Relaxed surfaces of NTi3C2 (P-3m1)

Miller indices refer to the conventional cell with roughly a = 3.0 Å, c = 7.4 Å. A slab's termination, or an adsorbate's site, needn't be the most stable one. Unless it was free, the lattice is the bulk crystal's, which may come from another functional.

A (01-12) slab (10 C, 5 N and 15 Ti atoms), relaxed in r2SCAN:
30
Lattice="3.0358 0 0 0 9.1197 0 0 0 23.3251" pbc="T T F"
C 1.518 4.577 7.315
C 1.518 1.488 7.364
Ti 0 3.048 7.445
N 1.518 7.614 7.398
Ti 0 0.008 7.518
Ti 0 6.083 7.462
N 0 0.001 9.487
C 0 3.024 9.506
Ti 1.518 4.558 9.545
C 0 6.097 9.483
Ti 1.518 1.56 9.558
Ti 1.518 7.566 9.56
N 1.518 1.516 11.663
Ti 0 3.058 11.663
C 1.518 4.535 11.668
Ti 0 6.076 11.663
C 1.518 7.616 11.657
Ti 0 9.094 11.663
C 0 0.008 13.819
Ti 1.518 1.471 13.767
N 0 3.031 13.838
Ti 1.518 4.586 13.765
C 0 6.054 13.842
Ti 1.518 7.593 13.78
Ti 0 3.023 15.807
N 1.518 4.538 15.927
Ti 0 6.068 15.863
Ti 0 9.103 15.88
C 1.518 1.544 15.962
C 1.518 7.575 16.01
